Relaxed structures: amorphous Sn52In38Si10 oxide

A learned potential made each cell by melting and quenching, and DFT then relaxed it at 0 K.

A cell of the glass, with its volume free (In14O65Si3Sn19), relaxed in r2SCAN+rVV10:
101
Lattice="10.906 0 0 0 10.906 0 0 0 10.906" pbc="T T T"
Sn 8.369 7.951 0.001
Sn 4.592 2.561 0.086
O 8.703 4.024 0.43
O 3.391 8.455 0.364
O 3.199 1.156 0.471
O 0.146 1.925 0.48
O 1.421 10.145 0.493
O 6.126 1.502 0.673
Sn 6.664 10.48 0.658
In 10.355 10.812 0.656
O 8.43 0.611 0.813
O 10.163 8.668 0.836
O 4.121 5.602 1.238
O 9.166 6.429 1.164
Sn 3.252 10.255 1.435
In 2.147 5.041 1.505
O 0.112 4.477 1.644
O 6.619 5.495 1.739
O 7.472 8.78 1.707
O 1.287 7.094 2.008
O 5.24 10.031 2.005
O 2.124 2.99 2.335
Sn 8.42 4.818 2.288
Sn 0.076 2.606 2.491
O 4.69 3.281 2.476
Sn 10.316 7.457 2.547
O 10.691 0.643 2.777
O 8.862 3.01 3.071
Sn 5.073 5.303 3.099
O 2.549 9.45 3.107
O 3.466 0.939 3.209
Si 3.422 2.544 3.232
O 4.88 7.357 3.205
Sn 6.257 8.753 3.409
O 3.058 5.399 3.54
O 9.605 5.863 3.656
In 2.681 7.512 3.678
O 7.003 4.636 4.062
O 10.186 8.644 4.111
O 7.835 9.831 4.268
O 0.355 3.148 4.411
In 10.244 10.893 4.647
O 3.264 3.077 4.798
O 7.273 7.3 4.841
In 3.265 10.51 4.836
O 6.084 1.757 4.915
Sn 7.788 2.861 4.902
O 1.267 6.331 4.939
O 5.262 9.789 4.874
Sn 10.696 5.016 5.187
O 4.831 5.598 5.281
O 1.296 0.146 5.547
O 8.621 1.146 5.595
O 2.792 8.539 5.602
Sn 2.864 5.117 5.702
Sn 8.796 8.401 5.654
Sn 6.748 10.894 5.682
Sn 6.703 5.644 5.923
In 1.698 2.235 6.014
O 9.131 4.044 5.973
O 10.009 9.84 6.515
O 3.605 0.944 6.565
O 6.72 3.74 6.59
O 1.089 4.296 6.593
O 9.647 6.748 6.588
In 5.053 2.571 6.901
O 7.522 9.392 6.931
Si 2.714 8.162 7.162
O 0.202 1.589 7.312
O 3.507 3.959 7.274
O 2.772 6.545 7.291
O 6.096 0.604 7.524
O 7.311 6.379 7.66
Sn 0.617 10.535 7.701
In 9.829 3.077 7.793
O 4.001 8.979 7.887
Si 8.9 6.377 8.034
O 1.44 8.717 8.022
Sn 4.232 0.139 8.396
In 8.385 10.676 8.37
O 9.41 4.946 8.639
O 8.431 1.862 8.761
O 2.159 0.455 8.855
In 2.579 5.019 8.879
O 4.399 2.037 9.025
O 0.713 3.513 9.228
O 9.299 7.405 9.22
O 10.286 10.525 9.291
O 4.321 6.154 9.421
In 4.763 8.198 9.716
O 7.648 9.609 10.018
Sn 1.703 1.965 10.146
O 5.076 10.246 10.074
O 6.06 3.767 10.304
O 1.286 6.089 10.311
O 6.553 7.238 10.388
In 10.449 4.85 10.513
O 2.89 3.664 10.632
In 7.822 2.36 10.659
Sn 5.612 5.579 10.84
In 1.355 8.124 10.863

A cell of the glass, with its volume free (In14O67Si4Sn19), relaxed in r2SCAN+rVV10:
104
Lattice="11.0787 0 0 0 11.0787 0 0 0 11.0787" pbc="T T T"
Sn 10.958 7.729 0.245
Sn 10.175 4.705 0.257
O 3.419 10.057 0.488
O 0.485 0.294 0.706
O 0.953 4.092 1.02
O 2.883 1.899 1.128
O 9.569 6.505 1.072
Sn 3.219 8.127 1.123
O 8.361 9.939 1.192
Sn 7.961 2.879 1.396
O 5.576 1.171 1.468
O 1.688 6.829 1.456
O 3.478 4.368 1.629
Sn 2.194 0.128 1.807
Sn 5.298 5.263 1.794
O 6.182 3.501 1.927
O 10.968 8.765 1.978
O 9.334 4.097 2.104
In 6.643 10.657 2.067
In 10.128 10.675 2.083
O 4.515 7.018 2.234
O 8.613 1.358 2.634
Sn 1.634 5.063 2.649
In 4.359 2.437 2.651
O 2.527 9.193 2.797
O 5.168 9.404 2.799
O 6.776 5.804 3.118
In 8.98 6.096 3.056
O 0.797 0.204 3.354
O 3.507 0.682 3.407
O 11.017 5.924 3.536
In 0.988 7.803 3.548
O 8.007 8.156 3.54
In 5.878 7.692 3.813
O 2.503 6.281 4.033
O 2 3.558 4.08
O 4.774 4.006 4.08
Sn 3.844 10.009 4.242
O 9.51 10.46 4.155
O 7.052 10.587 4.297
Si 8.256 9.466 4.484
Sn 8.888 1.537 4.604
O 10.03 3.351 4.756
O 7.239 2.752 4.949
Sn 6.457 4.764 4.975
O 8.316 5.559 5.149
O 11.069 8.621 5.13
Sn 0.657 10.566 5.339
In 3.314 4.895 5.363
O 5.264 6.371 5.399
Sn 0.845 2.693 5.452
O 5.072 8.98 5.481
O 10.605 1.16 5.59
O 2.435 9.648 5.562
O 8.164 8.943 6.036
O 1.92 1.138 6.131
Sn 9.659 4.624 6.307
O 8.176 0.757 6.506
O 5.26 0.875 6.561
In 6.45 10.193 6.689
O 0.539 4.153 6.811
Sn 6.628 2.314 6.859
O 5.882 4.172 6.893
In 10.056 8.172 6.92
O 3.389 3.371 7.016
O 3.046 6.031 7.146
In 4.414 7.657 7.086
O 10.388 10.222 7.068
O 10.102 6.206 7.379
O 8.562 3.435 7.463
Si 9.182 0.034 7.654
In 3.17 1.382 7.761
O 0.808 7.987 8.043
O 5.675 8.995 8.161
In 1.071 5.837 8.287
Sn 4.233 4.585 8.397
O 3.188 8.823 8.501
O 8.068 10.239 8.454
O 9.785 1.143 8.65
O 5.334 6.286 8.631
O 6.84 2.027 8.785
O 1.39 10.622 8.824
Si 1.634 9.04 8.964
O 4.307 0.521 9.232
O 1.998 2.273 9.38
Sn 8.65 2.732 9.393
O 2.614 5.057 9.595
Sn 4.56 9.717 9.728
In 0.434 1.067 9.88
O 4.525 3.28 9.99
O 11.058 6.037 10.098
Si 5.837 6.841 10.105
O 7.24 7.606 10.112
O 9.926 8.949 10.096
O 10.491 3.013 10.208
Sn 8.02 9.406 10.33
In 5.702 1.496 10.48
O 1.615 8.449 10.518
O 8.238 4.202 10.734
O 4.622 7.86 10.66
O 6.235 10.319 10.716
Sn 2.615 3.463 10.899
O 7.943 1.556 11.003
O 5.818 5.554 11.039

A cell of the glass, with its volume free (In14O67Si4Sn19), relaxed in r2SCAN+rVV10:
104
Lattice="11.0587 0 0 0 11.0587 0 0 0 11.0587" pbc="T T T"
O 9.969 2.078 0.041
O 5.219 0.305 0.105
O 2.156 9.88 0.275
O 0.734 3.81 0.365
O 10.861 8.85 0.371
O 3.379 4.13 0.535
Sn 1.856 5.557 0.736
O 6.715 8.152 0.67
O 10.921 6.199 0.831
O 8.718 4.829 0.853
O 1.24 1.252 1.024
O 2.218 7.491 0.969
Sn 8.858 8.995 1.045
In 8.428 1.051 1.227
Si 1.29 8.765 1.169
Si 5.272 0.699 1.662
O 5.877 4.074 1.717
Sn 0.005 2.557 1.903
O 4.027 1.723 1.962
In 2.546 0.128 2.124
O 6.627 1.326 2.256
O 4.711 10.368 2.395
O 9.231 10.429 2.429
Sn 3.965 3.747 2.45
Sn 9.725 5.849 2.482
In 5.651 8.331 2.477
O 9.117 2.437 2.602
O 2.653 5.422 2.621
O 8.975 7.748 2.562
O 1.318 9.436 2.629
O 11.024 4.301 2.889
In 7.036 3.356 3.272
O 2.3 3.136 3.592
O 8.303 5.085 3.616
O 0.217 1.393 3.683
O 6.858 9.581 3.708
O 5.839 6.762 3.763
O 0.011 6.487 4.127
O 3.889 8.69 4.146
O 2.736 0.226 4.185
O 5.049 3.684 4.152
Sn 1.39 4.957 4.238
Sn 8.821 9.583 4.241
In 9.634 2.112 4.749
In 1.926 9.474 4.83
Sn 5.103 10.199 4.814
Sn 1.732 1.806 4.989
O 5.588 0.943 5.135
O 7.784 2.817 5.051
In 7.486 6.236 5.086
O 10.791 9.489 5.075
O 3.046 5.378 5.318
In 4.436 7.033 5.343
O 8.774 7.859 5.357
O 8.854 0.148 5.537
O 0.357 3.49 5.525
Sn 10.724 7.551 5.915
Sn 4.48 3.928 6.073
O 1.643 7.91 6.121
O 5.836 5.594 6.238
O 5.955 8.92 6.171
O 3.256 2.273 6.251
In 7.046 1.461 6.445
O 3.551 10.19 6.507
O 1.18 0.657 6.558
O 8.603 5.327 6.781
O 0.418 5.832 6.805
In 10.394 10.766 7.033
O 9.377 2.417 7.068
O 5.936 3.084 7.187
Sn 10.273 4.267 7.186
O 4.05 7.379 7.377
Sn 3.168 0.804 7.648
O 3.464 4.639 7.69
O 10.223 8.715 7.671
In 2.258 6.459 7.78
Sn 4.878 9.13 7.829
In 6.842 4.881 8.017
O 7.789 0.608 8.223
O 5.072 0.185 8.285
O 10.907 3.406 8.947
O 10.449 0.528 8.972
O 2.039 10.832 8.994
Sn 9.045 1.998 9.116
O 10.393 6.066 9.137
O 2.766 2.209 9.166
O 6.542 9.103 9.173
O 8.418 3.993 9.336
O 1.475 8.238 9.256
O 6.717 6.428 9.504
Sn 10.56 7.966 9.486
Sn 3.566 4.016 9.569
O 5.517 4.091 9.599
O 3.952 9.003 9.595
Sn 6.545 0.106 9.741
O 2.241 5.569 9.772
Si 2.452 9.466 9.763
In 0.927 1.58 10.01
Si 7.039 7.841 10.118
O 8.705 7.994 10.304
O 7.389 1.902 10.499
Sn 10.151 4.657 10.494
In 6.944 4.017 11.028
O 8.107 10.503 11.012

A cell of the glass, with its volume free (In14O65Si3Sn19), relaxed in r2SCAN+rVV10:
101
Lattice="10.9092 0 0 0 10.9092 0 0 0 10.9092" pbc="T T T"
In 4.384 5.002 0.07
O 5.51 3.263 0.179
O 5.457 6.747 0.334
O 8.347 10.115 0.436
O 10.884 10.496 0.487
O 0.944 1.986 0.622
O 7.839 5.015 0.66
In 1.932 0.049 0.913
O 0.688 7.956 1.023
O 5.675 0.839 1.061
O 3.201 9.233 1.096
O 8.446 2.396 1.32
O 1.053 5.259 1.325
Sn 7.132 6.889 1.355
O 8.99 7.626 1.425
Sn 6.633 10.091 1.562
In 9.534 0.602 1.753
In 4.725 2.436 1.992
In 1.612 3.382 1.974
O 3.67 4.257 2.218
In 10.463 6.387 2.174
O 2.958 1.33 2.354
Sn 2.101 8.127 2.42
O 6.329 8.36 2.417
Sn 8.008 3.933 2.679
O 9.956 4.439 2.714
O 6.381 2.865 3.017
O 7.87 10.876 2.981
O 7.532 5.898 3.076
O 0.038 10.502 3.215
O 3.415 6.987 3.508
O 5.243 10.492 3.505
O 10.387 2.013 3.705
O 0.578 7.482 3.654
O 2.537 9.585 3.739
O 1.574 4.025 4.034
Sn 3.504 5.049 4.081
Sn 3.468 0.497 4.156
Si 0.11 0.695 4.437
O 5.453 5.04 4.493
Sn 10.311 3.876 4.625
O 8.301 8.545 4.565
Sn 6.936 10.031 4.593
O 4.037 2.436 4.726
O 8.249 3.605 4.705
In 10.322 8.844 4.674
O 1.611 1.104 4.958
In 6.894 6.615 4.966
In 3.908 8.58 4.994
In 6.144 2.988 5.065
O 9.849 5.762 5.161
O 6.73 0.873 5.584
O 5.903 8.416 5.581
O 10.095 10.826 5.56
O 3.921 10.514 5.867
In 2.292 2.931 6.027
O 3.063 4.922 6.083
O 0.181 3.206 6.325
O 2.839 7.754 6.542
Si 9.597 6.427 6.596
O 10.644 7.692 6.642
O 8.063 6.973 6.753
O 5.758 5.743 6.934
O 1.163 10.084 7.105
O 6.086 3.034 7.191
Sn 6.982 0.992 7.548
O 8.85 1.729 7.465
Sn 3.738 6.248 7.507
O 7.884 10.058 7.684
In 3.045 10.84 7.689
In 10.092 10.763 7.744
O 2.763 2.023 7.835
O 9.641 5.269 7.772
Si 5.845 4.472 7.946
Sn 1.264 8.296 7.948
Sn 10.153 3.118 8.105
In 6.884 8.241 8.07
O 5.158 0.2 8.157
O 1.894 6.451 8.502
O 4.915 7.627 8.59
O 4.394 4.685 8.725
O 0.191 1.434 8.793
O 0.839 4.014 8.986
O 10.492 9.016 9.003
O 6.998 4.602 9.084
O 2.724 9.223 9.153
O 6.946 1.472 9.553
Sn 1.828 2.357 9.644
Sn 8.743 5.658 9.613
O 9.224 3.643 9.815
O 7.91 7.459 9.785
Sn 5.17 0.582 10.087
O 10.432 6.47 10.247
O 3.19 0.892 10.263
Sn 1.335 5.555 10.272
Sn 4.073 8.233 10.384
Sn 7.459 3.086 10.616
O 5.613 9.563 10.578
O 2.658 3.87 10.704
O 2.973 6.62 10.907
Sn 9.931 8.758 10.906

A cell of the glass, with its volume free (In14O67Si4Sn19), relaxed in r2SCAN+rVV10:
104
Lattice="10.9783 0 0 0 10.9783 0 0 0 10.9783" pbc="T T T"
O 9.526 9.23 0.313
O 7.882 2.046 0.442
O 0.737 7.586 0.446
Sn 6.131 0.889 0.506
O 2.386 1.935 0.539
In 3.781 3.601 0.637
O 3.567 5.807 0.684
O 5.533 7.548 1.129
Sn 3.011 0.062 1.197
In 7.613 8.511 1.345
O 0.362 4.696 1.516
O 6.722 4.579 1.622
O 8.941 6.778 1.584
O 10.634 0.911 1.706
In 1.727 6.201 1.711
O 4.934 2.011 1.787
In 10.97 9.679 1.751
O 2.01 9.597 2.139
In 0.976 2.689 2.168
O 7.071 0.206 2.254
Sn 8.775 1.417 2.289
O 2.865 3.786 2.533
Sn 9.735 5.344 2.66
O 9.122 9.513 2.767
O 9.813 3.249 2.923
O 2.536 1.08 2.994
In 4.601 7.823 2.977
O 4.394 9.946 3.061
Si 6.859 4.063 3.169
O 2.674 7.18 3.197
O 7.458 2.582 3.359
O 0.087 6.56 3.415
O 6.672 8.558 3.392
Sn 4.028 2.411 3.569
O 7.911 5.199 3.847
O 5.394 4.045 3.875
Sn 6.127 10.564 3.906
In 2.464 10.17 4.118
O 9.417 0.808 4.175
O 0.453 9.251 4.242
O 0.861 2.996 4.55
O 5.012 1.04 4.749
O 5.121 6.729 4.662
Sn 9.441 9.754 4.696
Sn 1.308 7.374 4.768
Sn 9.832 2.605 4.929
In 7.146 7.01 4.876
O 2.016 5.406 5.095
In 4.132 5.064 5.306
O 3.442 3.03 5.418
O 2.881 8.507 5.443
O 7.432 10.323 5.412
O 8.937 7.9 5.452
Si 0.97 4.259 5.606
O 10.264 4.581 5.574
O 2.248 0.425 5.721
O 8.306 2.802 6.318
O 10.629 1.579 6.556
O 0.511 7.01 6.561
O 10.29 9.913 6.586
Sn 3.795 1.426 6.671
O 6.966 5.972 6.719
Sn 0.909 0.064 7.14
In 8.645 4.766 7.062
O 4.585 10.594 7.107
O 1.275 3.98 7.168
Sn 9.938 7.968 7.283
In 6.569 10.174 7.348
O 3.995 5.249 7.367
In 3.636 8.622 7.36
O 5.204 2.414 7.635
O 5.661 8.267 7.715
Sn 9.138 1.711 7.849
O 2.151 1.412 8.076
O 8.195 8.947 8.08
O 1.957 9.651 8.144
O 9.06 6.411 8.272
Sn 2.104 5.27 8.383
O 7.697 0.579 8.53
O 9.572 3.499 8.621
Sn 6.915 6.938 8.602
O 2.461 7.174 8.588
Sn 5.016 4.067 8.66
O 7.016 4.606 8.934
O 10.344 0.431 8.977
O 10.642 8.465 9.122
O 3.169 4.012 9.565
O 0.404 5.293 9.574
Sn 8.846 10.056 9.649
O 5.229 6.267 9.715
In 1.231 1.345 9.906
Sn 1.64 8.588 9.871
Si 10.399 4.055 9.957
O 7.737 7.482 10.328
O 5.541 3.055 10.449
In 9.798 6.99 10.572
O 0.012 2.773 10.662
O 3.5 8.3 10.678
O 9.184 4.737 10.845
O 7.165 10.237 10.793
O 1.484 10.43 10.785
Sn 7.337 3.954 10.853
O 4.499 10.953 10.916
Si 4.462 7.022 10.966

A cell of the glass, with its volume free (In14O67Si4Sn19), relaxed in r2SCAN+rVV10:
104
Lattice="10.9786 0 0 0 10.9786 0 0 0 10.9786" pbc="T T T"
Sn 4.792 4.068 0.142
Sn 1.616 5.682 0.135
O 3.673 5.901 0.105
In 1.527 9.403 0.186
In 5.19 9.618 0.176
O 1.06 1.174 0.396
O 9.264 2.884 0.388
Si 7.72 3.09 0.844
O 3.476 2.734 0.898
O 7.629 4.764 0.929
O 0.896 7.453 0.852
O 7.091 9.044 0.929
In 9.711 5.178 1.047
O 10.49 9.886 1.021
O 5.05 0.571 1.194
O 0.595 4.148 1.222
O 9.013 7.1 1.208
In 8.518 10.743 1.235
O 4.072 8.454 1.658
O 5.095 4.661 2.042
O 6.198 6.896 2.043
Sn 10.456 8.201 2.136
O 2.427 5.451 2.217
Sn 4.142 6.479 2.189
O 7.125 2.556 2.252
O 1.778 9.772 2.295
In 0.631 0.54 2.417
O 9.575 1.146 2.683
In 2.669 3.476 2.786
O 7.109 10.81 2.946
Sn 5.598 1.227 3.029
In 7.02 5.008 2.951
Sn 7.01 8.537 3.021
O 9.285 4.716 3.068
O 8.915 9.155 3.085
Sn 3.435 9.293 3.396
O 1.104 2.325 3.474
O 3.88 0.241 3.725
O 4.421 2.817 3.747
O 0.1 7.32 3.753
In 10.084 2.956 3.881
O 3.582 7.314 3.977
O 7.601 6.815 4.22
O 5.554 9.047 4.325
In 8.8 0.019 4.39
O 10.954 10.556 4.402
In 9.672 6.21 4.629
O 7.3 4.154 4.811
O 6.123 1.36 5.047
O 5.067 5.325 5.012
O 2.406 9.433 5.077
O 2.179 5.226 5.311
O 10.616 4.444 5.363
O 9.224 1.829 5.464
Sn 5.531 3.255 5.463
Si 0.984 10.016 5.52
O 8.031 9.483 5.695
In 3.667 0.645 5.783
Sn 3.649 6.466 5.837
Sn 6.887 5.886 5.985
Si 0.973 4.708 6.24
Sn 6.118 9.353 6.349
O 1.57 0.31 6.46
O 3.954 2.567 6.548
O 0.25 8.883 6.464
O 8.755 6.463 6.603
O 5.708 7.372 6.734
O 4.639 10.358 6.999
O 1.301 3.378 7.081
O 6.22 4.324 7.117
O 0.527 5.935 7.293
O 3.07 7.761 7.267
Sn 9.25 1.996 7.444
In 9.187 9.144 7.44
O 10.004 0.099 7.526
O 3.649 5.284 7.738
O 8.983 3.899 7.972
Sn 1.171 7.869 7.998
O 7.41 1.624 8.173
Sn 2.987 3.365 8.168
O 7.288 9.865 8.173
Sn 0.894 0.458 8.356
Sn 9.696 5.797 8.386
O 10.176 7.772 8.652
O 2.548 1.427 8.878
O 10.728 2.026 8.933
In 7.038 3.961 8.925
Si 7.09 0.272 9.107
Sn 4.153 6.685 9.11
O 1.07 9.628 9.094
O 4.504 2.912 9.435
O 7.999 5.963 9.362
O 5.559 0.231 9.633
O 2.144 7.089 9.587
O 5.667 5.345 9.841
O 1.945 3.984 9.88
O 5.448 7.969 9.871
O 10.666 5.215 10.099
O 8.194 0.273 10.281
Sn 3.87 1.199 10.511
O 3.275 10.274 10.58
Sn 0.327 2.872 10.655
O 6.593 2.851 10.68
In 7.137 6.995 10.945
